Relaxed structures from a DFT study of interstitial H near the interface of Si3N4 on the polar faces of Al0.25Ga0.75N

They can include metastable forms and reference structures, such as a clean host or a free molecule. Learned potentials proposed many of the starting structures, and made any amorphous part.

A periodic cell (Al40Ga110H43N292Si100, charge -1), relaxed in HSE06:
585
Lattice="11.0371 11.4701 0 -11.9201 11.4701 0 -0.3003 -0.2072 23.7841" pbc="T T T"
H -4.189 10.336 0.02
H 7.238 10.357 0.035
N -1.275 1.217 0.499
N 0.041 6.635 0.536
N -1.724 12.687 0.471
N -0.426 18.124 0.535
N -2.306 4.422 0.686
N -2.768 15.895 0.663
N -5.836 16.519 0.746
N 0.749 3.527 0.849
N 2.126 8.918 0.843
N -0.913 9.695 0.823
N -7.17 11.071 0.783
N 4.311 11.12 0.804
N -4.934 13.461 0.808
N 6.552 13.476 0.822
N -8.093 14.183 0.845
N 0.289 15.02 0.849
N 5.646 16.522 0.775
N -1.363 21.168 0.833
N -3.172 7.387 0.92
N -6.237 8.052 0.922
N 5.237 8.064 0.903
N 3.381 14.225 0.853
N -3.624 18.863 0.921
N 1.676 20.381 0.85
N 3.096 5.813 0.967
N -4.007 10.433 1.007
N 7.462 10.444 1.016
N -10.282 11.892 0.974
N 1.193 11.909 0.967
N 2.648 17.297 0.975
Ga -3.181 13.982 1.232
Ga -1.335 7.869 1.325
Al -2.226 10.984 1.311
Al 9.244 10.985 1.319
Ga 8.308 13.982 1.25
Ga -1.794 19.348 1.337
Al 0.406 1.685 1.37
Ga -0.526 4.883 1.395
Ga -3.645 5.588 1.445
Al 4.761 6.288 1.439
Ga 1.789 7.066 1.363
Al 0.842 10.208 1.418
Ga -5.382 11.754 1.425
Ga 6.096 11.771 1.442
Ga -8.554 12.362 1.444
Ga 2.92 12.396 1.44
Al -0.043 13.169 1.354
Ga -6.236 14.679 1.384
Ga 5.243 14.686 1.402
Ga -0.995 16.365 1.391
Ga -4.097 17.063 1.43
Ga 1.328 18.534 1.373
Al 0.39 21.668 1.429
Ga 2.576 4.1 1.456
Ga -4.491 8.644 1.543
Ga 6.98 8.652 1.537
Ga -7.583 9.331 1.506
Ga 3.902 9.359 1.487
Ga 2.12 15.588 1.47
Al 4.315 17.752 1.461
N -2.251 10.947 3.231
N 9.226 10.945 3.24
N -3.129 13.995 3.248
N 0.359 1.761 3.284
N -2.685 2.526 3.261
N -0.515 4.855 3.309
N -1.376 7.851 3.288
N 0.862 10.087 3.326
N -0.088 13.24 3.273
N -6.259 14.802 3.349
N -0.966 16.33 3.307
N -1.823 19.322 3.298
N 0.417 21.551 3.336
N 2.575 4.06 3.404
N -3.653 5.558 3.369
N -6.656 6.339 3.381
N 4.828 6.34 3.365
N 1.733 7.123 3.365
N 6.946 8.625 3.449
N -7.584 9.325 3.429
N 3.898 9.335 3.417
N -5.393 11.682 3.373
N 6.086 11.691 3.387
N -8.424 12.428 3.389
N 3.049 12.443 3.389
N 5.218 14.806 3.364
N 2.125 15.539 3.415
N -4.097 17.027 3.358
N 1.283 18.592 3.374
N -4.531 8.623 3.452
Ga -1.382 1.249 3.944
Ga -2.276 4.296 3.949
Al 3.043 5.837 3.904
Ga -0.931 9.657 3.923
Ga -10.233 11.921 3.917
Ga 1.243 11.93 3.91
Ga -1.825 12.722 3.938
Ga -4.922 13.493 3.919
Ga 6.556 13.498 3.931
Ga -2.724 15.766 3.947
Al 2.594 17.311 3.922
Ga -1.378 21.125 3.934
Ga 0.803 3.528 3.961
Ga -0.032 6.617 3.984
Ga -3.147 7.351 3.974
Al -6.262 8.086 4.017
Al 5.215 8.089 4.006
Al 2.141 8.864 3.988
Ga -4.023 10.443 3.967
Ga 7.452 10.444 3.969
Ga -7.131 11.147 4.037
Ga 4.342 11.157 4.032
Ga -8.014 14.231 3.982
Ga 3.458 14.24 3.991
Ga 0.352 15.004 3.965
Al -5.832 16.535 3.965
Al 5.646 16.537 3.977
Ga -0.482 18.087 3.994
Ga -3.594 18.82 3.972
Al 1.693 20.329 4.002
N 3.002 5.843 5.835
N -1.382 1.228 5.896
N 0.776 3.545 5.915
N -2.227 4.303 5.898
N -5.371 5.048 5.862
N -0.031 6.561 5.934
N -3.142 7.365 5.91
N -6.284 8.133 5.896
N 5.196 8.131 5.886
N -9.313 8.854 5.902
N 2.167 8.855 5.89
N -0.941 9.655 5.874
N -4.051 10.458 5.92
N 7.425 10.458 5.92
N -10.223 11.93 5.891
N 1.254 11.936 5.886
N -1.821 12.7 5.892
N -4.928 13.431 5.896
N 6.547 13.435 5.904
N -8.02 14.221 5.925
N 3.453 14.227 5.933
N 0.332 15.018 5.921
N -2.667 15.772 5.899
N -5.808 16.513 5.85
N 2.557 17.319 5.851
N -0.473 18.03 5.945
N -3.582 18.831 5.909
N -1.385 21.122 5.885
N -7.105 11.13 5.987
N 4.37 11.135 5.984
Ga -2.716 2.501 6.51
Ga 2.572 4.051 6.508
Al -0.495 4.801 6.512
Ga -3.604 5.562 6.494
Ga -6.705 6.324 6.515
Ga 4.777 6.319 6.499
Al 1.725 7.094 6.475
Ga -1.364 7.878 6.523
Ga -4.5 8.648 6.503
Ga 6.982 8.646 6.497
Al -7.582 9.366 6.524
Al 3.898 9.368 6.511
Ga -10.647 10.146 6.548
Ga 0.834 10.149 6.537
Ga -2.263 10.919 6.541
Ga 9.211 10.917 6.545
Al -5.368 11.686 6.529
Al 6.109 11.686 6.527
Ga -3.155 13.971 6.511
Ga -6.247 14.73 6.526
Ga 5.228 14.733 6.533
Ga 2.127 15.526 6.522
Al -0.938 16.273 6.526
Ga -4.044 17.029 6.494
Al 1.28 18.566 6.493
Ga -1.807 19.344 6.536
Ga 0.386 1.738 6.55
Ga -8.464 12.435 6.558
Ga 3.012 12.439 6.559
Ga -0.054 13.21 6.555
N -0.488 4.781 8.404
N -3.65 5.553 8.429
N 1.729 7.086 8.363
N -4.53 8.627 8.447
N 6.959 8.622 8.439
N -7.554 9.328 8.414
N 3.931 9.325 8.399
N -5.376 11.684 8.434
N 6.102 11.684 8.431
N -0.924 16.255 8.422
N -4.085 17.017 8.43
N 1.287 18.563 8.383
N 0.418 1.694 8.519
N -2.72 2.499 8.451
N 2.613 3.998 8.468
N -6.65 6.315 8.474
N 4.835 6.305 8.455
N -1.372 7.91 8.462
N -10.632 10.185 8.518
N 0.852 10.185 8.507
N -2.259 10.909 8.493
N 9.213 10.908 8.496
N -8.492 12.465 8.518
N 2.986 12.469 8.521
N -0.017 13.166 8.526
N -3.153 13.968 8.454
N -6.281 14.749 8.485
N 5.192 14.754 8.49
N 2.172 15.477 8.483
N -1.81 19.375 8.478
Ga -2.28 4.307 9.021
Al -5.37 5.032 9.049
Ga -0.042 6.593 8.997
Ga -3.162 7.358 9.01
Al -6.252 8.089 9.027
Al 5.236 8.08 9.002
Ga -2.715 15.776 9.035
Al -5.804 16.498 9.045
Ga -0.476 18.067 9.03
Ga -3.601 18.821 9.02
Ga -1.39 1.23 9.102
Ga 0.843 3.509 9.116
Ga 3.031 5.805 9.065
Ga 2.161 8.85 9.085
Ga -9.322 8.855 9.11
Ga -4.044 10.407 9.085
Ga 7.428 10.402 9.088
Ga -7.161 11.132 9.064
Ga 4.318 11.132 9.053
Ga -1.822 12.699 9.108
Ga -4.929 13.466 9.088
Ga 6.541 13.467 9.088
Al -8.017 14.221 9.09
Al 3.459 14.226 9.101
Ga 0.407 14.98 9.134
Ga 2.583 17.284 9.091
Ga -0.908 9.687 9.187
Al -10.2 11.918 9.157
Al 1.283 11.914 9.163
Ga -1.359 21.159 9.194
N -2.287 4.307 10.943
N -5.349 4.999 10.941
N -0.032 6.621 10.913
N -3.134 7.377 10.916
N -6.262 8.084 10.914
N 5.234 8.067 10.876
N -5.777 16.459 10.939
N -3.568 18.832 10.927
N -1.412 1.286 11.042
N 2.975 5.822 11.007
N 2.193 8.782 11.046
N -4.036 10.408 11.048
N -7.201 11.044 11.004
N 4.276 11.04 10.991
N -8.008 14.223 10.987
N 3.466 14.229 11
N -2.713 15.77 10.96
N 2.528 17.309 11.037
N -0.452 18.099 10.954
N 0.813 3.482 11.111
N -9.297 8.803 11.077
N 7.43 10.399 11.053
N -10.231 11.912 11.072
N 1.256 11.898 11.084
N -1.834 12.748 11.052
N -4.866 13.445 11.06
N 6.598 13.447 11.057
N 0.389 14.952 11.131
N -0.901 9.737 11.206
N -1.361 21.215 11.213
Ga -0.514 4.853 11.517
Ga 4.794 6.271 11.536
Ga -0.94 16.322 11.537
Al 0.353 1.691 11.63
Al -2.69 2.572 11.569
Ga -3.617 5.618 11.576
Ga -6.692 6.272 11.556
Al 1.658 7.041 11.609
Ga -1.376 7.885 11.594
Ga -4.49 8.592 11.561
Ga 6.989 8.575 11.569
Al 3.952 9.247 11.553
Al -7.548 9.263 11.598
Ga -5.445 11.635 11.595
Ga 6.025 11.635 11.595
Al -0.07 13.157 11.65
Al -3.112 14.032 11.581
Ga -6.242 14.687 11.609
Ga 5.231 14.697 11.627
Ga -4.047 17.074 11.603
Ga -1.817 19.357 11.608
Ga -8.446 12.428 11.702
Ga 3.04 12.424 11.703
Al 1.232 18.538 11.68
Ga 2.598 4.041 11.751
Ga -2.327 11.008 11.752
Ga 9.131 11.02 11.756
Ga 2.172 15.523 11.782
Ga -10.534 10.115 11.867
Ga 0.975 10.086 11.871
H 0.234 1.448 13.204
H -0.158 12.941 13.23
H -8.266 12.569 13.275
H 3.237 12.583 13.28
N -2.523 2.941 13.371
N -0.694 5.187 13.442
N 5.01 6.091 13.427
N 6.993 8.234 13.445
N -4.495 8.283 13.449
N -5.796 11.516 13.433
N 5.654 11.532 13.43
N -2.911 14.376 13.384
N -3.408 5.767 13.491
N -6.463 6.117 13.451
N 1.37 7.089 13.461
N -1.491 7.8 13.483
N 4.118 8.68 13.453
N -1.093 16.645 13.47
N -3.815 17.198 13.524
N -1.924 19.256 13.495
N 2.927 4.218 13.627
N -7.419 8.698 13.55
N 0.953 18.63 13.551
N -6.338 14.598 13.735
N 5.141 14.632 13.73
N 2.516 15.766 13.655
N 1.667 9.734 13.808
N -9.901 9.84 13.813
N -2.858 11.436 13.815
N 8.584 11.481 13.799
H -0.035 4.513 13.864
Si -2.332 4.562 13.918
H -7.216 9.631 13.94
H 4.26 9.613 13.867
H -5.378 14.891 13.947
H 6.112 14.892 13.934
Si -2.729 15.995 13.947
H -0.425 15.98 13.886
Si -3.084 7.409 14.008
Si -5.987 7.626 14.039
Si -3.517 18.859 14.023
Si -0.22 6.822 14.102
Si 5.498 7.599 14.065
Si -0.649 18.297 14.124
Si 2.473 8.201 14.171
Si -7.392 16.095 14.151
Si 4.115 16.139 14.216
H 0.382 2.588 14.272
H -2.13 10.918 14.349
H 0.069 14.065 14.319
Si 1.941 19.824 14.312
H 9.319 10.991 14.358
Si -4.492 11.19 14.486
Si 6.96 11.22 14.483
Si -6.241 12.844 14.482
Si 5.191 12.862 14.473
Si -3.006 13.164 14.579
Si 8.413 13.201 14.563
N 0.506 3.336 14.961
N 0.161 14.809 15.019
Si 2.122 3.847 15.095
Si -10.558 10.622 15.115
Si 1.756 15.387 15.128
Si 1.035 10.444 15.165
N -4.593 12.858 15.153
N 6.838 12.887 15.151
N 1.186 12.134 15.43
N -10.352 12.289 15.397
N -0.689 10.528 15.543
N -1.225 22.147 15.526
N -2.294 4.306 15.583
N -2.674 15.698 15.606
N 3.09 7.549 15.654
N -5.789 7.673 15.749
N -3.018 7.861 15.715
N 2.969 14.242 15.693
N -3.443 19.35 15.714
N -1.387 1.822 15.779
N 5.72 7.715 15.781
N -4.884 10.191 15.786
N 6.614 10.218 15.785
N -7.227 11.996 15.772
N 4.255 12 15.799
N -1.728 13.221 15.771
N -8.595 14.276 15.788
N 4.596 4.935 15.851
N -0.407 6.787 15.858
N 4.258 16.346 15.947
N -0.838 18.249 15.872
Si -0.883 3.446 16.014
N -8.668 8.053 16
Si -1.244 14.858 16.044
Si -0.07 0.828 16.139
Si -0.458 12.154 16.135
H -2.461 5.091 16.196
N 1.82 5.173 16.186
Si -8.86 12.688 16.174
Si 2.615 12.693 16.172
H -2.855 16.469 16.236
N 1.497 16.735 16.249
Si -4.442 8.603 16.292
Si 7.059 8.629 16.314
Si 3.277 5.981 16.372
Si -7.104 7.958 16.739
N 1.381 9.674 16.728
N -10.192 10.023 16.745
Si -1.678 7.584 16.757
Si 4.36 8.005 16.764
Si -6.203 10.891 16.766
Si 5.312 10.915 16.771
Si -2.12 19.053 16.755
H -5.603 13.674 16.939
Si 4.097 14.862 16.86
Si -7.509 15.014 16.898
Si 0.441 5.733 17.017
H 5.964 13.565 16.953
Si 2.992 16.911 17.047
Si 0.037 17.217 17.01
Si -0.803 21.683 17.147
Si -0.246 10.063 17.159
N 4.206 9.614 17.272
Si -8.968 9.172 17.448
N -7.241 9.605 17.356
N -0.447 4.198 17.46
N -0.839 15.682 17.468
N -6.331 13.949 17.598
N 5.245 13.878 17.608
H -4.675 6.092 17.697
H -5.142 17.531 17.693
N 3.93 6.664 17.84
N -1.189 8.893 17.827
N -9.301 12.817 17.819
N 2.036 13.002 17.761
N -1.611 20.391 17.781
N -0.111 0.337 17.859
N -2.078 6.425 17.945
N -0.48 11.683 17.869
N -2.553 17.907 17.947
N -4.404 8.801 18.003
N 7.088 8.829 18.018
Si 2.587 9.717 17.956
N -5.098 11.63 18.017
N 6.402 11.631 18.043
N 3.601 18.216 17.952
H 1.381 12.316 18.117
N 3.066 15.544 18.073
N 3.419 4.074 18.189
H -9.919 12.103 18.175
N 0.606 6.742 18.44
H -3.113 13.571 18.422
N 0.133 18.217 18.445
H 2.595 11.047 18.496
Si -3.553 6.009 18.648
H 8.278 13.584 18.562
Si -4.115 10.399 18.727
Si 7.393 10.402 18.745
Si -4.042 17.505 18.671
Si 2.213 14.298 18.825
Si -1.465 3.893 18.893
N -2.223 13.666 18.904
Si -9.256 14.171 18.854
Si -1.871 15.37 18.89
N -1.843 2.21 18.987
Si -6.059 12.767 18.988
Si 5.47 12.789 19.038
Si 3.938 5.46 19.133
N -3.164 4.435 19.184
Si -0.9 6.521 19.23
N -9.375 8.85 19.181
N -3.588 15.908 19.177
Si -1.391 17.997 19.231
Si -1.091 0.704 19.278
N -2.498 10.694 19.341
N 9.018 10.706 19.324
Si -1.509 12.142 19.253
N 2.065 8.857 19.39
Si -1.363 9.31 19.525
Si -1.826 20.779 19.476
Si -4.97 8.149 19.565
Si 6.387 8.223 19.603
Si 3.818 17.779 19.672
N 1.263 2.971 19.843
Si 1.653 7.216 19.811
N -6.96 11.386 19.799
Si 1.135 18.748 19.781
N -0.597 4.963 19.925
N 4.555 11.497 19.86
N 0.834 14.553 19.851
N -6.533 16.205 19.937
N -1.027 16.463 19.936
N -8.111 13.716 20.027
N 3.332 13.824 20.01
N 4.967 16.418 20.046
N 2.453 5.691 20.077
N -3.977 6.882 20.097
N -6.58 7.951 20.115
N 4.796 8.245 20.055
N 2.106 17.363 20.134
N -4.511 18.384 20.102
N -1.57 7.774 20.186
N -4.832 9.779 20.167
N 6.733 9.861 20.201
Si -4.842 15.478 20.241
N -2.074 19.262 20.162
Si -4.398 4.095 20.304
N -5.477 13.857 20.256
N 5.934 14 20.25
Si -9.775 10.049 20.429
N -9.8 11.767 20.384
N 1.677 11.834 20.443
N -0.478 21.349 20.438
Si 1.052 4.604 20.452
Si 0.646 16.167 20.485
Si -6.694 9.746 20.646
N -0.07 9.912 20.561
Si 1.691 10.1 20.59
Si 4.432 14.879 20.634
Si 4.812 9.833 20.679
Si -8.165 12.146 20.678
Si 3.316 12.256 20.7
Si -6.979 14.71 20.679
Si 1.118 1.574 20.937
Si 0.678 13.12 20.935
N -0.494 0.929 21.023
H -0.447 10.735 21.037
N -0.942 12.451 20.993
H -0.839 22.156 20.96
Si -2.782 7.381 21.324
Si -3.295 18.879 21.309
H -0.337 19.706 21.325
N 0.717 7.317 21.409
H 0.2 8.195 21.354
N 0.214 18.849 21.39
N -8.339 9.888 21.521
N 3.133 10.005 21.63
Si -4.214 10.1 21.768
Si 7.28 10.137 21.793
N -4.139 4.357 22.043
N -3.546 11.751 22.021
N -4.601 15.787 21.993
N 7.95 11.785 22.052
N 0.741 4.803 22.178
N -1.939 6.035 22.224
N -3.28 8.749 22.177
N 8.193 8.763 22.22
H -4.365 12.322 22.248
N 0.293 16.337 22.195
N -2.42 17.522 22.207
H 5.41 6.122 22.318
N -5.946 10.146 22.255
N 5.563 10.254 22.294
N -7.387 15.065 22.301
N 4.046 15.183 22.287
Si -1.664 1.268 22.392
N 1.66 2.281 22.42
N -1.381 3.036 22.401
H -5.996 6.191 22.415
H 7.14 12.325 22.369
N -7.864 12.387 22.352
N 3.65 12.497 22.369
Si -2.118 12.745 22.365
N 1.211 13.822 22.422
N -1.831 14.525 22.385
Si -0.169 6.226 22.492
Si -0.659 17.738 22.491
Si -2.527 4.415 22.695
Si -2.995 15.892 22.665
Si -7.425 10.811 22.817
Si 4.074 10.906 22.838
Si -6.171 16.23 22.77
Si 5.318 16.263 22.802
Si 0.358 3.339 22.91
Si -8.51 13.862 22.91
Si 2.969 13.944 22.915
Si -0.098 14.855 22.91
H 1.906 8.709 23.607
H -1.255 9.47 23.584
H 1.445 20.164 23.615
H -1.721 20.936 23.595
H -3.528 7.341 23.694
H -6.509 7.893 23.687
H 4.964 7.912 23.667
H -3.966 18.839 23.696
